Relaxed structures from a DFT study of an adlayer of Cp on Ni-terminated δ-Ni2Si(100) (axes b < a < c)

They can include metastable forms and reference structures, such as a clean host or a free molecule. Learned potentials proposed many of the starting structures, and made any amorphous part.

A slab (C10H10Ni72Si36), relaxed in rev-vdW-DF2 with the first 48 atoms held:
128
Lattice="13.1821 0 0 -5.6624 11.904 0 0 0 25" pbc="T T F"
Ni -0.02 1.707 6
Ni 10.021 3.691 6
Ni 6.881 5.675 6
Ni 3.74 7.659 6
Ni 0.599 9.643 6
Ni -2.542 11.627 6
Ni 4.464 1.849 6.646
Ni 1.323 3.833 6.646
Ni -1.818 5.817 6.646
Ni 8.223 7.801 6.646
Ni 5.083 9.785 6.646
Ni 1.942 11.769 6.646
Si 8.826 1.8 6.872
Si 5.686 3.784 6.872
Si 2.545 5.768 6.872
Si -0.596 7.752 6.872
Si -3.737 9.736 6.872
Si 6.305 11.72 6.872
Si 2.235 1.8 7.232
Si -0.905 3.784 7.232
Si 9.136 5.768 7.232
Si 5.995 7.752 7.232
Si 2.854 9.736 7.232
Si -0.286 11.72 7.232
Ni 11.055 1.849 7.459
Ni 7.914 3.833 7.459
Ni 4.773 5.817 7.459
Ni 1.632 7.801 7.459
Ni -1.508 9.785 7.459
Ni -4.649 11.769 7.459
Ni 6.571 1.707 8.104
Ni 3.43 3.691 8.104
Ni 0.289 5.675 8.104
Ni -2.851 7.659 8.104
Ni 7.19 9.643 8.104
Ni 4.049 11.627 8.104
Ni 3.47 0.277 8.508
Ni 0.33 2.261 8.508
Ni 10.371 4.245 8.508
Ni 7.23 6.229 8.508
Ni 4.09 8.213 8.508
Ni 0.949 10.197 8.508
Ni 12.169 0.135 9.154
Ni 9.028 2.119 9.154
Ni 5.887 4.103 9.154
Ni 2.747 6.087 9.154
Ni -0.394 8.071 9.154
Ni -3.535 10.055 9.154
Si 4.662 2.159 9.25
Si 1.525 4.153 9.347
Si -1.623 6.129 9.25
Si 7.82 0.18 9.36
Si 8.415 8.131 9.36
Si 5.286 10.107 9.368
Si 1.186 0.145 9.791
Si 11.234 2.126 9.791
Si 8.101 4.113 9.783
Si 4.946 6.107 9.78
Si 1.82 8.081 9.78
Si -1.336 10.074 9.783
Ni 5.57 0.103 9.885
Ni 2.415 2.095 9.88
Ni -0.715 4.072 9.88
Ni 9.313 6.066 9.885
Ni 6.18 8.041 9.94
Ni 3.037 10.027 9.94
Ni 10.038 0.24 10.542
Ni 7.517 10.16 10.542
Ni 6.931 2.198 10.573
Ni 3.712 4.218 10.569
Ni 0.644 6.157 10.569
Ni -2.563 8.195 10.573
Ni 3.771 7.708 11.042
Ni 0.019 1.769 11.052
Ni 10.064 3.746 11.059
Ni 6.904 5.72 11.052
Ni 0.63 9.684 11.052
Ni -2.511 11.69 11.059
Ni 4.453 1.841 11.451
Ni -1.82 5.804 11.451
Ni 1.316 3.822 11.611
Ni 8.249 7.768 11.607
Ni 5.069 9.763 11.599
Ni 1.901 11.778 11.607
Si 5.661 3.747 11.96
Si -0.619 7.714 11.959
Si 2.247 1.795 12.187
Ni 11.034 1.825 12.225
Si -0.914 3.792 12.187
Ni 7.923 3.815 12.234
Ni 4.743 5.809 12.232
Si 9.165 5.758 12.197
Ni 1.638 7.771 12.232
Ni -1.529 9.786 12.234
Ni -4.662 11.74 12.225
Si -0.307 11.741 12.197
Si 8.76 1.711 12.295
Si 2.478 5.661 12.258
Si 6.004 7.737 12.267
Si -3.788 9.638 12.295
Si 2.838 9.737 12.267
Si 6.257 11.644 12.319
Ni 7.171 9.602 12.909
Ni 4.02 11.592 12.909
Ni 6.46 1.79 13.013
Ni 3.534 3.632 13.004
Ni 0.192 5.744 13.004
Ni -2.728 7.595 13.013
C 6.133 3.133 14.668
C 4.876 3.924 14.665
C -0.12 7.086 14.664
C -1.378 7.876 14.668
H 7.092 3.598 14.9
H 4.88 4.991 14.896
H 0.84 7.551 14.893
H -1.374 8.941 14.902
C 5.78 1.782 15.003
C 3.81 3.021 14.997
C -0.472 5.734 14.998
C -2.442 6.972 15.002
C 4.366 1.721 15.149
C -1.884 5.672 15.15
H 2.814 3.306 15.342
H 0.216 4.96 15.343
H 3.796 0.819 15.373
H 6.468 1.01 15.351
H 10.732 4.767 15.374
H -3.437 7.258 15.351

A slab (C10H10Ni72Si36), relaxed in rev-vdW-DF2 with the first 48 atoms held:
128
Lattice="13.1821 0 0 -5.6624 11.904 0 0 0 25" pbc="T T F"
Ni -0.02 1.707 6
Ni 10.021 3.691 6
Ni 6.881 5.675 6
Ni 3.74 7.659 6
Ni 0.599 9.643 6
Ni -2.542 11.627 6
Ni 4.464 1.849 6.646
Ni 1.323 3.833 6.646
Ni -1.818 5.817 6.646
Ni 8.223 7.801 6.646
Ni 5.083 9.785 6.646
Ni 1.942 11.769 6.646
Si 8.826 1.8 6.872
Si 5.686 3.784 6.872
Si 2.545 5.768 6.872
Si -0.596 7.752 6.872
Si -3.737 9.736 6.872
Si 6.305 11.72 6.872
Si 2.235 1.8 7.232
Si -0.905 3.784 7.232
Si 9.136 5.768 7.232
Si 5.995 7.752 7.232
Si 2.854 9.736 7.232
Si -0.286 11.72 7.232
Ni 11.055 1.849 7.459
Ni 7.914 3.833 7.459
Ni 4.773 5.817 7.459
Ni 1.632 7.801 7.459
Ni -1.508 9.785 7.459
Ni -4.649 11.769 7.459
Ni 6.571 1.707 8.104
Ni 3.43 3.691 8.104
Ni 0.289 5.675 8.104
Ni -2.851 7.659 8.104
Ni 7.19 9.643 8.104
Ni 4.049 11.627 8.104
Ni 3.47 0.277 8.508
Ni 0.33 2.261 8.508
Ni 10.371 4.245 8.508
Ni 7.23 6.229 8.508
Ni 4.09 8.213 8.508
Ni 0.949 10.197 8.508
Ni 12.169 0.135 9.154
Ni 9.028 2.119 9.154
Ni 5.887 4.103 9.154
Ni 2.747 6.087 9.154
Ni -0.394 8.071 9.154
Ni -3.535 10.055 9.154
Si 1.518 4.143 9.246
Si 5.278 10.095 9.246
Si 7.795 0.191 9.357
Si 4.676 2.161 9.357
Si -1.627 6.143 9.357
Si 8.436 8.113 9.357
Si 1.201 0.144 9.775
Si 11.225 2.139 9.775
Si 8.088 4.109 9.785
Si 4.961 6.096 9.776
Si 1.803 8.091 9.776
Si -1.334 10.061 9.785
Ni 5.555 0.099 9.935
Ni 2.426 2.092 9.892
Ni -0.724 4.081 9.892
Ni 9.315 6.051 9.935
Ni 6.185 8.044 9.893
Ni 3.036 10.033 9.892
Ni 6.892 2.215 10.532
Ni -2.531 8.167 10.532
Ni 9.991 0.267 10.589
Ni 3.802 4.177 10.59
Ni 0.569 6.219 10.59
Ni 7.562 10.129 10.589
Ni 10.041 3.744 11.043
Ni 6.92 5.716 11.043
Ni 0.619 9.696 11.043
Ni -2.502 11.667 11.043
Ni 0.015 1.763 11.069
Ni 3.775 7.715 11.069
Ni 1.327 3.84 11.442
Ni 5.087 9.792 11.442
Ni 4.421 1.835 11.602
Ni -1.812 5.772 11.602
Ni 8.181 7.788 11.602
Ni 1.948 11.725 11.602
Si 2.539 5.758 11.913
Si 6.299 11.711 11.911
Si 2.214 1.801 12.194
Ni 11.025 1.844 12.237
Si -0.895 3.765 12.194
Ni 7.889 3.794 12.223
Ni 4.781 5.788 12.237
Ni 1.602 7.796 12.237
Si 5.974 7.754 12.195
Ni -1.533 9.745 12.223
Si 2.865 9.717 12.195
Ni -4.641 11.74 12.237
Si 8.767 1.691 12.259
Si 5.613 3.683 12.26
Si 9.125 5.751 12.266
Si -0.656 7.642 12.26
Si -3.809 9.635 12.259
Si -0.297 11.703 12.266
Ni 6.541 1.66 12.89
Ni -2.881 7.612 12.89
Ni 3.256 3.742 13.002
Ni 0.409 5.539 13.002
Ni 7.017 9.694 13.002
Ni 4.17 11.492 13.002
C 2.077 3.637 14.74
C 0.822 4.428 14.74
C 5.841 9.597 14.743
C 4.587 10.387 14.742
C 3.153 4.556 14.972
C 1.186 5.795 14.973
C 6.918 10.516 14.97
C 4.95 11.755 14.97
H 2.084 2.595 15.061
H -0.122 3.985 15.06
C 2.605 5.866 15.069
H 5.85 8.555 15.066
H 3.643 9.944 15.064
C 6.37 11.827 15.064
H 12.606 0.834 15.225
H 3.179 6.778 15.233
H 9.936 0.65 15.277
H 4.166 4.29 15.279
H 0.508 6.594 15.28
H 7.931 10.251 15.276

A slab (C15H15Ni72Si36), relaxed in rev-vdW-DF2 with the first 48 atoms held:
138
Lattice="13.1821 0 0 -5.6624 11.904 0 0 0 25" pbc="T T F"
Ni -0.02 1.707 6
Ni 10.021 3.691 6
Ni 6.881 5.675 6
Ni 3.74 7.659 6
Ni 0.599 9.643 6
Ni -2.542 11.627 6
Ni 4.464 1.849 6.646
Ni 1.323 3.833 6.646
Ni -1.818 5.817 6.646
Ni 8.223 7.801 6.646
Ni 5.083 9.785 6.646
Ni 1.942 11.769 6.646
Si 8.826 1.8 6.872
Si 5.686 3.784 6.872
Si 2.545 5.768 6.872
Si -0.596 7.752 6.872
Si -3.737 9.736 6.872
Si 6.305 11.72 6.872
Si 2.235 1.8 7.232
Si -0.905 3.784 7.232
Si 9.136 5.768 7.232
Si 5.995 7.752 7.232
Si 2.854 9.736 7.232
Si -0.286 11.72 7.232
Ni 11.055 1.849 7.459
Ni 7.914 3.833 7.459
Ni 4.773 5.817 7.459
Ni 1.632 7.801 7.459
Ni -1.508 9.785 7.459
Ni -4.649 11.769 7.459
Ni 6.571 1.707 8.104
Ni 3.43 3.691 8.104
Ni 0.289 5.675 8.104
Ni -2.851 7.659 8.104
Ni 7.19 9.643 8.104
Ni 4.049 11.627 8.104
Ni 3.47 0.277 8.508
Ni 0.33 2.261 8.508
Ni 10.371 4.245 8.508
Ni 7.23 6.229 8.508
Ni 4.09 8.213 8.508
Ni 0.949 10.197 8.508
Ni 12.169 0.135 9.154
Ni 9.028 2.119 9.154
Ni 5.887 4.103 9.154
Ni 2.747 6.087 9.154
Ni -0.394 8.071 9.154
Ni -3.535 10.055 9.154
Si 4.66 2.16 9.258
Si -1.622 6.128 9.258
Si 5.279 10.096 9.257
Si 7.808 0.187 9.356
Si 1.526 4.155 9.355
Si 8.427 8.123 9.355
Si 1.2 0.148 9.78
Si 11.229 2.139 9.78
Si 8.101 4.116 9.78
Si 4.948 6.107 9.78
Si 1.819 8.084 9.78
Si -1.333 10.075 9.78
Ni 5.569 0.106 9.891
Ni 2.415 2.099 9.891
Ni -0.713 4.074 9.891
Ni 9.315 6.066 9.891
Ni 6.188 8.042 9.891
Ni 3.034 10.035 9.891
Ni 9.999 0.26 10.574
Ni 6.932 2.197 10.574
Ni 3.717 4.227 10.574
Ni 0.651 6.165 10.574
Ni -2.564 8.195 10.574
Ni 7.551 10.133 10.574
Ni 0.017 1.766 11.056
Ni 10.064 3.759 11.057
Ni 6.918 5.734 11.056
Ni 3.782 7.726 11.057
Ni 0.637 9.702 11.056
Ni -2.499 11.695 11.057
Ni 4.463 1.848 11.463
Ni -1.819 5.816 11.463
Ni 5.082 9.784 11.463
Ni 1.325 3.836 11.623
Ni 8.226 7.804 11.623
Ni 1.944 11.772 11.623
Si 5.67 3.759 11.955
Si -0.612 7.727 11.954
Si 6.289 11.695 11.955
Si 2.262 1.814 12.203
Ni 11.037 1.861 12.234
Si -0.904 3.814 12.203
Ni 7.932 3.822 12.234
Ni 4.755 5.829 12.234
Si 9.162 5.782 12.204
Ni 1.65 7.79 12.235
Si 5.997 7.781 12.203
Ni -1.526 9.796 12.234
Si 2.881 9.75 12.203
Si -0.285 11.749 12.203
Ni -4.631 11.758 12.235
Si 8.768 1.707 12.27
Si 2.487 5.675 12.27
Si -3.795 9.643 12.27
Ni 6.48 1.8 13.014
Ni 3.553 3.649 13.014
Ni 0.199 5.768 13.015
Ni -2.728 7.617 13.014
Ni 7.099 9.736 13.014
Ni 4.172 11.585 13.014
C 6.174 3.166 14.655
C 4.918 3.959 14.655
C -0.107 7.135 14.654
C -1.363 7.929 14.654
C 6.793 11.102 14.655
C 5.537 11.895 14.655
H 11.208 1.061 14.872
H 7.136 3.634 14.872
H 4.927 5.029 14.872
H 0.855 7.604 14.871
H -1.354 8.998 14.872
H -5.427 11.57 14.872
C 5.822 1.821 15.016
C 3.855 3.063 15.015
C -0.459 5.79 15.015
C -2.426 7.032 15.015
C 6.441 9.757 15.016
C 4.474 10.999 15.015
C 4.412 1.766 15.185
C -1.87 5.735 15.182
C 5.031 9.702 15.185
H 3.844 0.868 15.428
H 6.514 1.052 15.365
H 2.863 3.358 15.364
H 10.745 4.837 15.428
H 0.233 5.021 15.364
H -3.418 7.326 15.364
H 4.464 8.804 15.427
H 7.134 8.988 15.365
H 3.482 11.293 15.364

A slab (C15H15Ni72Si36), relaxed in rev-vdW-DF2 with the first 48 atoms held:
138
Lattice="13.1821 0 0 -5.6624 11.904 0 0 0 25" pbc="T T F"
Ni -0.02 1.707 6
Ni 10.021 3.691 6
Ni 6.881 5.675 6
Ni 3.74 7.659 6
Ni 0.599 9.643 6
Ni -2.542 11.627 6
Ni 4.464 1.849 6.646
Ni 1.323 3.833 6.646
Ni -1.818 5.817 6.646
Ni 8.223 7.801 6.646
Ni 5.083 9.785 6.646
Ni 1.942 11.769 6.646
Si 8.826 1.8 6.872
Si 5.686 3.784 6.872
Si 2.545 5.768 6.872
Si -0.596 7.752 6.872
Si -3.737 9.736 6.872
Si 6.305 11.72 6.872
Si 2.235 1.8 7.232
Si -0.905 3.784 7.232
Si 9.136 5.768 7.232
Si 5.995 7.752 7.232
Si 2.854 9.736 7.232
Si -0.286 11.72 7.232
Ni 11.055 1.849 7.459
Ni 7.914 3.833 7.459
Ni 4.773 5.817 7.459
Ni 1.632 7.801 7.459
Ni -1.508 9.785 7.459
Ni -4.649 11.769 7.459
Ni 6.571 1.707 8.104
Ni 3.43 3.691 8.104
Ni 0.289 5.675 8.104
Ni -2.851 7.659 8.104
Ni 7.19 9.643 8.104
Ni 4.049 11.627 8.104
Ni 3.47 0.277 8.508
Ni 0.33 2.261 8.508
Ni 10.371 4.245 8.508
Ni 7.23 6.229 8.508
Ni 4.09 8.213 8.508
Ni 0.949 10.197 8.508
Ni 12.169 0.135 9.154
Ni 9.028 2.119 9.154
Ni 5.887 4.103 9.154
Ni 2.747 6.087 9.154
Ni -0.394 8.071 9.154
Ni -3.535 10.055 9.154
Si 7.804 0.182 9.348
Si 4.66 2.159 9.26
Si 1.523 4.15 9.348
Si -1.622 6.127 9.26
Si 8.423 8.118 9.348
Si 5.279 10.095 9.26
Si 1.2 0.146 9.772
Si 11.227 2.138 9.772
Si 8.101 4.113 9.772
Si 4.946 6.106 9.772
Si 1.819 8.081 9.772
Si -1.336 10.074 9.772
Ni 5.565 0.107 9.898
Ni 2.417 2.095 9.898
Ni -0.717 4.075 9.897
Ni 9.318 6.063 9.897
Ni 6.184 8.043 9.898
Ni 3.037 10.032 9.898
Ni 9.995 0.261 10.586
Ni 6.934 2.193 10.586
Ni 3.713 4.229 10.586
Ni 0.653 6.162 10.586
Ni -2.568 8.196 10.586
Ni 7.554 10.13 10.586
Ni 0.01 1.755 11.047
Ni 6.911 5.723 11.047
Ni 0.629 9.691 11.047
Ni 10.062 3.756 11.062
Ni 3.781 7.724 11.062
Ni -2.501 11.692 11.062
Ni 4.463 1.849 11.46
Ni -1.818 5.817 11.46
Ni 5.083 9.786 11.46
Ni 1.316 3.823 11.614
Ni 8.216 7.791 11.614
Ni 1.936 11.759 11.614
Si 5.682 3.778 11.904
Si -0.6 7.745 11.905
Si 6.301 11.714 11.905
Si 8.761 1.696 12.202
Si 2.231 1.8 12.201
Ni 11.023 1.849 12.243
Si -0.903 3.78 12.201
Ni 7.927 3.804 12.242
Si 2.479 5.664 12.202
Ni 4.741 5.817 12.243
Si 9.131 5.768 12.201
Si 5.998 7.748 12.201
Ni 1.646 7.772 12.242
Si -3.802 9.631 12.203
Si 2.85 9.737 12.201
Ni -1.54 9.785 12.242
Ni -4.636 11.74 12.244
Si -0.284 11.716 12.201
Ni 6.412 1.76 12.998
Ni 3.546 3.572 12.998
Ni 0.132 5.728 12.998
Ni -2.736 7.539 12.998
Ni 7.032 9.696 12.999
Ni 4.165 11.508 12.998
C 5.241 1.692 14.741
C 3.988 2.484 14.742
C -1.041 5.659 14.741
C -2.294 6.451 14.74
C 5.86 9.629 14.742
C 4.607 10.422 14.741
C 6.321 2.611 14.955
C 4.356 3.854 14.955
C 5.776 3.925 15.04
C 0.039 6.578 14.956
C -1.926 7.821 14.956
C -0.506 7.891 15.042
C 6.94 10.548 14.956
C 4.976 11.791 14.955
C 6.396 11.861 15.041
H 5.245 0.654 15.076
H 3.048 2.043 15.076
H -1.038 4.62 15.073
H 9.949 6.01 15.075
H 5.863 8.591 15.076
H 3.668 9.98 15.075
H 12.635 0.87 15.189
H 6.353 4.837 15.187
H 0.071 8.803 15.19
H 9.966 0.691 15.261
H 7.334 2.348 15.261
H 3.684 4.658 15.261
H 1.052 6.314 15.262
H -2.598 8.625 15.262
H 7.954 10.285 15.263

A slab (C15H15Ni72Si36), relaxed in rev-vdW-DF2 with the first 48 atoms held:
138
Lattice="13.1821 0 0 -5.6624 11.904 0 0 0 25" pbc="T T F"
Ni -0.02 1.707 6
Ni 10.021 3.691 6
Ni 6.881 5.675 6
Ni 3.74 7.659 6
Ni 0.599 9.643 6
Ni -2.542 11.627 6
Ni 4.464 1.849 6.646
Ni 1.323 3.833 6.646
Ni -1.818 5.817 6.646
Ni 8.223 7.801 6.646
Ni 5.083 9.785 6.646
Ni 1.942 11.769 6.646
Si 8.826 1.8 6.872
Si 5.686 3.784 6.872
Si 2.545 5.768 6.872
Si -0.596 7.752 6.872
Si -3.737 9.736 6.872
Si 6.305 11.72 6.872
Si 2.235 1.8 7.232
Si -0.905 3.784 7.232
Si 9.136 5.768 7.232
Si 5.995 7.752 7.232
Si 2.854 9.736 7.232
Si -0.286 11.72 7.232
Ni 11.055 1.849 7.459
Ni 7.914 3.833 7.459
Ni 4.773 5.817 7.459
Ni 1.632 7.801 7.459
Ni -1.508 9.785 7.459
Ni -4.649 11.769 7.459
Ni 6.571 1.707 8.104
Ni 3.43 3.691 8.104
Ni 0.289 5.675 8.104
Ni -2.851 7.659 8.104
Ni 7.19 9.643 8.104
Ni 4.049 11.627 8.104
Ni 3.47 0.277 8.508
Ni 0.33 2.261 8.508
Ni 10.371 4.245 8.508
Ni 7.23 6.229 8.508
Ni 4.09 8.213 8.508
Ni 0.949 10.197 8.508
Ni 12.169 0.135 9.154
Ni 9.028 2.119 9.154
Ni 5.887 4.103 9.154
Ni 2.747 6.087 9.154
Ni -0.394 8.071 9.154
Ni -3.535 10.055 9.154
Si 4.66 2.16 9.258
Si -1.621 6.128 9.258
Si 5.278 10.095 9.259
Si 7.806 0.185 9.351
Si 1.526 4.155 9.357
Si 8.426 8.12 9.351
Si 1.199 0.149 9.773
Si 11.231 2.139 9.773
Si 8.101 4.112 9.781
Si 4.947 6.107 9.781
Si 1.819 8.082 9.781
Si -1.337 10.074 9.781
Ni 5.565 0.104 9.888
Ni 2.416 2.099 9.891
Ni -0.712 4.075 9.891
Ni 9.315 6.062 9.888
Ni 6.187 8.043 9.899
Ni 3.035 10.035 9.899
Ni 9.991 0.265 10.589
Ni 6.928 2.196 10.57
Ni 3.719 4.228 10.578
Ni 0.65 6.167 10.578
Ni -2.563 8.192 10.57
Ni 7.559 10.129 10.588
Ni 0.024 1.777 11.048
Ni 10.067 3.758 11.054
Ni 6.913 5.718 11.056
Ni 3.778 7.719 11.068
Ni 0.623 9.691 11.056
Ni -2.501 11.697 11.055
Ni 4.461 1.847 11.462
Ni -1.819 5.814 11.462
Ni 5.084 9.787 11.459
Ni 1.328 3.841 11.626
Ni 8.226 7.789 11.616
Ni 1.929 11.766 11.616
Si 6.305 11.72 11.895
Si 5.671 3.752 11.962
Si -0.618 7.724 11.962
Si 8.766 1.694 12.241
Si 2.259 1.815 12.204
Ni 11.034 1.858 12.23
Si -0.902 3.812 12.204
Ni 7.937 3.812 12.24
Ni 4.753 5.818 12.249
Si 9.16 5.775 12.202
Ni 1.641 7.783 12.249
Si 5.998 7.752 12.198
Si -3.806 9.636 12.24
Si 2.853 9.738 12.198
Ni -1.537 9.796 12.241
Si -0.29 11.745 12.203
Ni -4.633 11.754 12.231
Si 2.487 5.676 12.277
Ni 6.484 1.788 13.009
Ni 3.55 3.643 13.018
Ni 0.195 5.762 13.019
Ni -2.741 7.616 13.009
Ni 7.031 9.705 12.998
Ni 4.173 11.51 12.998
C 6.179 3.159 14.649
C -1.374 7.928 14.65
C 4.923 3.952 14.654
C -0.118 7.135 14.654
C 5.865 9.635 14.747
C 4.612 10.426 14.746
H 7.141 3.627 14.866
H 4.932 5.021 14.876
H 0.843 7.603 14.876
H -1.364 8.998 14.867
C 5.829 1.813 15.009
C 3.861 3.055 15.016
C -0.471 5.791 15.016
C -2.438 7.033 15.009
C 6.944 10.557 14.96
C 4.978 11.796 14.96
C 6.397 11.869 15.045
H 5.872 8.596 15.076
H 3.671 9.983 15.076
H 12.636 0.879 15.186
C 4.418 1.757 15.181
C -1.882 5.736 15.18
H 9.966 0.695 15.262
H 7.96 10.295 15.261
H 3.852 0.859 15.424
H 6.521 1.044 15.357
H 2.871 3.348 15.369
H 10.732 4.837 15.423
H 0.219 5.022 15.369
H -3.43 7.327 15.357

A slab (C15H15Ni72Si36), relaxed in rev-vdW-DF2 with the first 48 atoms held:
138
Lattice="13.1821 0 0 -5.6624 11.904 0 0 0 25" pbc="T T F"
Ni -0.02 1.707 6
Ni 10.021 3.691 6
Ni 6.881 5.675 6
Ni 3.74 7.659 6
Ni 0.599 9.643 6
Ni -2.542 11.627 6
Ni 4.464 1.849 6.646
Ni 1.323 3.833 6.646
Ni -1.818 5.817 6.646
Ni 8.223 7.801 6.646
Ni 5.083 9.785 6.646
Ni 1.942 11.769 6.646
Si 8.826 1.8 6.872
Si 5.686 3.784 6.872
Si 2.545 5.768 6.872
Si -0.596 7.752 6.872
Si -3.737 9.736 6.872
Si 6.305 11.72 6.872
Si 2.235 1.8 7.232
Si -0.905 3.784 7.232
Si 9.136 5.768 7.232
Si 5.995 7.752 7.232
Si 2.854 9.736 7.232
Si -0.286 11.72 7.232
Ni 11.055 1.849 7.459
Ni 7.914 3.833 7.459
Ni 4.773 5.817 7.459
Ni 1.632 7.801 7.459
Ni -1.508 9.785 7.459
Ni -4.649 11.769 7.459
Ni 6.571 1.707 8.104
Ni 3.43 3.691 8.104
Ni 0.289 5.675 8.104
Ni -2.851 7.659 8.104
Ni 7.19 9.643 8.104
Ni 4.049 11.627 8.104
Ni 3.47 0.277 8.508
Ni 0.33 2.261 8.508
Ni 10.371 4.245 8.508
Ni 7.23 6.229 8.508
Ni 4.09 8.213 8.508
Ni 0.949 10.197 8.508
Ni 12.169 0.135 9.154
Ni 9.028 2.119 9.154
Ni 5.887 4.103 9.154
Ni 2.747 6.087 9.154
Ni -0.394 8.071 9.154
Ni -3.535 10.055 9.154
Si 4.656 2.152 9.277
Si -1.62 6.13 9.273
Si 8.424 8.118 9.348
Si 5.28 10.1 9.271
Si 7.8 0.174 9.351
Si 1.52 4.145 9.351
Si 8.11 4.14 9.724
Si 4.969 6.126 9.715
Si 1.201 0.151 9.773
Si 11.216 2.147 9.787
Si 1.833 8.075 9.789
Si -1.333 10.078 9.775
Ni 5.563 0.113 9.929
Ni 2.424 2.102 9.924
Ni -0.723 4.071 9.906
Ni 9.322 6.065 9.908
Ni 6.184 8.048 9.906
Ni 3.036 10.024 9.906
Ni 9.992 0.257 10.583
Ni 6.998 2.224 10.553
Ni 3.719 4.309 10.591
Ni 0.645 6.162 10.581
Ni -2.57 8.188 10.578
Ni 7.546 10.127 10.579
Ni 0.017 1.766 11.043
Ni 6.898 5.698 11.022
Ni 0.637 9.703 11.043
Ni 9.914 3.725 11.134
Ni 3.82 7.558 11.149
Ni -2.515 11.677 11.053
Ni 4.44 1.826 11.499
Ni -1.838 5.778 11.469
Ni 5.053 9.749 11.465
Ni 1.332 3.839 11.623
Ni 8.213 7.782 11.611
Ni 1.944 11.784 11.624
Si 5.676 3.752 11.689
Si -0.614 7.726 11.896
Si 6.287 11.693 11.893
Si 8.757 1.753 12.229
Ni 11.029 1.837 12.234
Si -0.905 3.763 12.206
Si 2.533 5.691 12.183
Si 9.103 5.756 12.214
Si 5.998 7.717 12.205
Ni 1.631 7.774 12.24
Si -3.804 9.633 12.192
Si 2.834 9.726 12.205
Ni -1.537 9.775 12.227
Ni -4.65 11.739 12.233
Si 2.218 1.803 12.255
Si -0.281 11.711 12.259
Ni 7.799 3.856 12.555
Ni 4.879 5.71 12.584
Ni 6.453 1.78 12.924
Ni 3.546 3.604 12.971
Ni 0.135 5.72 12.991
Ni -2.745 7.531 12.989
Ni 7.024 9.681 12.987
Ni 4.159 11.503 12.991
C 6.696 3.954 14.47
C 5.747 5.069 14.455
C 5.947 2.741 14.684
C 4.428 4.523 14.707
C -1.034 5.662 14.735
C -2.286 6.457 14.734
C 5.862 9.63 14.731
C 4.608 10.421 14.734
C 4.539 3.091 14.789
H 7.729 4.077 14.819
H 6.059 6.072 14.753
C 0.047 6.582 14.945
C -1.915 7.827 14.943
C 6.942 10.551 14.943
C 4.976 11.791 14.947
C -0.496 7.896 15.028
C 6.396 11.863 15.03
H -1.031 4.625 15.071
H 3.602 5.108 15.113
H 9.958 6.019 15.075
H 5.866 8.596 15.079
H 3.669 9.979 15.068
H 9.965 0.692 15.247
H 12.636 0.872 15.172
H 6.368 1.857 15.185
H 3.798 2.432 15.241
H 1.061 6.318 15.249
H -2.586 8.634 15.242
H 0.082 8.809 15.169
H 7.958 10.29 15.242
